Relaxed point defects in Na2Mg2NiGa4Ti2Al18O41 (R3m)

Each is one defect in a periodic cell, named by the atoms that it adds and removes. Nearby atoms may have rearranged, and its site needn't be the most stable one. Unless it was free, the lattice is the bulk crystal's, which may come from another functional.

One interstitial He atom (Al72Ga16HeMg8Na8Ni4O164Ti8), relaxed in r2SCAN with the lattice free:
281
Lattice="5.6721 9.8236 -0.0198 -5.6716 9.8233 -0.0242 11.3537 6.493 25.0538" pbc="T T T"
Al 1.415 2.452 0.041
Al 0 4.904 0.035
Al -1.421 7.364 0.029
Al 1.42 7.364 0.029
Al 4.251 7.364 0.03
Al -2.836 9.815 0.023
Al 2.836 9.816 0.024
Al -1.416 12.276 0.017
Al 1.415 12.276 0.018
Al 4.256 12.276 0.02
Al 0 14.727 0.012
Al 1.421 17.187 0.008
O -2.836 11.458 0.946
O 2.836 11.458 0.948
O 0 16.37 0.936
O -0.001 6.546 0.959
O -1.26 13.822 1.046
O 1.259 13.823 1.046
O -0.001 1.817 1.073
O -1.26 3.999 1.068
O 1.259 3.999 1.069
O -2.836 6.729 1.061
O 2.835 6.729 1.063
O -4.096 8.911 1.056
O -1.577 8.911 1.057
O 1.576 8.911 1.058
O 4.095 8.911 1.059
O 0 11.641 1.051
Mg 2.835 4.911 1.788
Mg -0.001 9.822 1.775
Mg 5.671 9.822 1.778
Mg 2.835 14.734 1.766
Al -0.001 13.098 2.35
Al -0.001 3.275 2.373
Al -2.837 8.186 2.361
Al 2.835 8.186 2.362
Mg -0.002 6.551 3.026
Mg -2.837 11.463 3.014
Mg 2.836 11.464 3.016
Mg -0.001 16.375 3.004
O 1.242 2.56 3.525
O -0.001 4.713 3.519
O -1.594 7.472 3.513
O 1.591 7.472 3.513
O 4.077 7.472 3.514
O -2.837 9.625 3.508
O 2.834 9.625 3.508
O -1.244 12.383 3.501
O 1.242 12.383 3.501
O 4.428 12.384 3.504
O -0.001 14.537 3.496
O 1.592 17.295 3.492
O 2.834 4.915 3.703
O -0.002 9.827 3.691
O 5.671 9.827 3.694
O 2.835 14.739 3.681
Al 1.431 4.109 4.697
Al 2.834 6.536 4.692
Al -1.406 9.021 4.685
Al 1.402 9.021 4.684
Al 4.266 9.021 4.685
Al -0.002 11.448 4.679
Al 5.671 11.448 4.683
Al -1.434 13.932 4.673
Al 1.431 13.933 4.673
Al 4.239 13.933 4.676
Al 2.834 16.36 4.671
Al 1.402 18.845 4.664
O 2.835 3.261 5.612
O 1.399 5.747 5.61
O 4.267 5.746 5.61
O -0.002 8.174 5.599
O 5.669 8.173 5.6
O -1.436 10.658 5.599
O 1.432 10.659 5.598
O 4.235 10.658 5.599
O 7.105 10.659 5.603
O 0 13.104 5.638
O 2.834 13.084 5.588
O 5.672 13.105 5.642
O 1.398 15.57 5.587
O 4.269 15.57 5.59
O 2.833 18.017 5.631
O 2.832 8.193 5.651
Ti 5.667 6.568 6.571
Ti 2.833 11.478 6.558
Ti 8.507 11.479 6.566
Ti 5.67 16.393 6.551
Ga 2.83 8.18 7.543
Ga 0.002 13.091 7.528
Ga 5.675 13.092 7.532
Ga 2.831 18.006 7.523
O 1.284 7.302 8.028
O 4.373 7.295 8.019
O 2.837 9.958 8.037
O -1.54 12.209 8.011
O 1.546 12.212 8.017
O 4.131 12.207 8.007
O 7.219 12.215 8.024
O -0.011 14.866 8.028
O 5.667 14.869 8.029
O 1.284 17.123 7.999
O 4.375 17.121 8
O 2.842 19.782 8.021
O 0.017 9.795 8.35
O 5.692 9.796 8.34
O 2.813 14.706 8.32
O 2.813 4.88 8.359
Al 4.21 5.716 9.233
Al 1.398 10.627 9.239
Al 4.293 10.631 9.208
Al 7.07 10.622 9.244
Al 1.435 15.538 9.215
Al 4.21 15.54 9.2
Al 7.103 15.537 9.227
Al 4.293 20.452 9.203
Al 5.68 8.23 9.279
Al 2.829 13.144 9.266
Al 8.496 13.143 9.278
Al 5.675 18.055 9.27
O 5.658 6.561 10.118
O 2.846 11.476 10.107
O 8.519 11.479 10.114
O 2.824 16.391 10.126
O 5.658 16.385 10.101
O 2.82 6.573 10.152
O 0.008 11.481 10.157
O 5.678 11.477 10.153
O 4.216 4.139 10.31
O 1.403 9.043 10.333
O 7.074 9.031 10.319
O 4.275 9.052 10.268
O 1.434 13.958 10.309
O 4.222 13.965 10.257
O 7.1 13.953 10.334
O 4.279 18.875 10.27
Al 2.858 8.186 10.825
Al -0.015 13.104 10.811
Al 5.637 13.095 10.821
Al 2.854 17.999 10.811
Na 5.547 10.078 11.967
Na 2.832 15.032 11.972
Na 8.471 15.119 12.003
Na 5.688 19.922 11.984
O 3.03 7.832 12.499
O 5.435 12.772 12.494
O 11.176 12.776 12.495
O 3.006 17.623 12.483
He 7.511 10.383 12.583
Na 8.823 12.019 12.609
Na 5.54 6.79 12.829
Na 3.02 11.799 12.79
Na 5.469 16.631 12.774
Al 8.532 8.068 14.183
Al 5.665 12.994 14.163
Al 11.349 12.999 14.172
Al 8.535 17.908 14.154
O 5.687 14.661 14.728
O 11.359 14.664 14.734
O 7.083 17.109 14.747
O 8.522 19.574 14.716
O 7.127 22.022 14.737
O 7.077 7.279 14.78
O 8.526 9.712 14.792
O 7.12 12.2 14.754
O 9.932 12.196 14.827
O 4.277 17.1 14.825
O 9.945 17.108 14.831
O 4.262 12.196 14.853
O 2.855 14.645 14.937
O 8.528 14.648 14.927
O 5.679 19.558 14.921
O 5.678 9.734 14.95
Al 7.062 5.664 15.736
Al 7.147 10.577 15.709
Al 9.885 10.57 15.746
Al 4.319 15.48 15.74
Al 7.062 15.489 15.702
Al 9.987 15.484 15.744
Al 7.143 20.399 15.692
Al 5.69 8.053 15.788
Al 4.216 10.57 15.754
Al 2.842 12.963 15.777
Al 8.51 12.962 15.759
Al 5.692 17.875 15.758
O 8.499 11.361 16.673
O 5.707 16.264 16.665
O 11.373 16.264 16.673
O 8.495 21.174 16.658
O 8.522 6.318 17.042
O 6.97 8.978 17.033
O 10.067 8.99 17.043
O 5.682 11.228 17.032
O 11.352 11.23 17.027
O 4.144 13.907 17.025
O 7.229 13.896 17.007
O 9.815 13.907 17.019
O 12.899 13.893 17.015
O 8.522 16.14 17.015
O 6.977 18.804 16.997
O 10.058 18.818 17.015
Ga 8.52 8.103 17.473
Ga 5.686 13.011 17.462
Ga 11.353 13.01 17.467
Ga 8.519 17.922 17.454
Ti 5.689 9.754 18.417
Ti 2.846 14.667 18.407
Ti 8.516 14.664 18.405
Ti 5.686 19.576 18.393
O 8.519 8.112 19.396
O 7.109 10.572 19.42
O 9.933 10.572 19.42
O 5.685 13.024 19.383
O 8.52 13.017 19.412
O 11.355 13.024 19.385
O 4.27 15.484 19.408
O 7.094 15.483 19.407
O 9.941 15.483 19.408
O 12.766 15.483 19.41
O 5.684 17.929 19.402
O 8.518 17.935 19.373
O 11.354 17.929 19.406
O 7.109 20.395 19.396
O 9.933 20.396 19.4
O 8.52 22.842 19.391
Al 9.954 7.288 20.315
Al 8.521 9.771 20.309
Al 7.119 12.199 20.303
Al 9.919 12.198 20.304
Al 12.791 12.199 20.305
Al 5.683 14.683 20.297
Al 11.353 14.683 20.299
Al 7.083 17.11 20.292
Al 9.954 17.11 20.293
Al 12.754 17.112 20.294
Al 8.52 19.595 20.286
Al 9.92 22.022 20.281
O 8.52 11.392 21.436
O 11.355 11.511 21.446
O 6.998 13.788 21.439
O 10.039 13.788 21.44
O 12.669 13.789 21.441
O 5.683 16.303 21.424
O 11.354 16.302 21.426
O 8.518 16.422 21.434
O 14.19 16.423 21.436
O 7.204 18.7 21.428
O 9.833 18.7 21.43
O 12.876 18.7 21.431
O 8.519 21.216 21.414
O 11.356 21.334 21.424
O 10.04 23.612 21.418
O 9.834 8.877 21.452
Ga 11.355 9.756 22.028
Ga 8.518 14.668 22.016
Ga 14.19 14.668 22.018
Ga 11.354 19.579 22.006
Ni 11.354 13.032 22.723
Ni 8.518 17.943 22.711
Ni 14.19 17.943 22.713
Ni 11.355 22.855 22.701
Ga 8.518 11.396 23.321
Ga 5.682 16.307 23.309
Ga 11.354 16.307 23.311
Ga 8.518 21.219 23.299
O 8.518 14.671 23.939
O 14.19 14.672 23.94
O 11.354 19.583 23.928
O 11.354 9.76 23.951
O 10.002 12.254 24.015
O 12.706 12.254 24.016
O 11.354 14.595 24.01
O 7.166 17.165 24.003
O 9.87 17.165 24.004
O 12.838 17.166 24.005
O 15.542 17.166 24.006
O 8.518 19.507 23.998
O 14.19 19.507 24
O 10.002 22.077 23.993
O 12.706 22.078 23.994
O 11.354 24.419 23.988
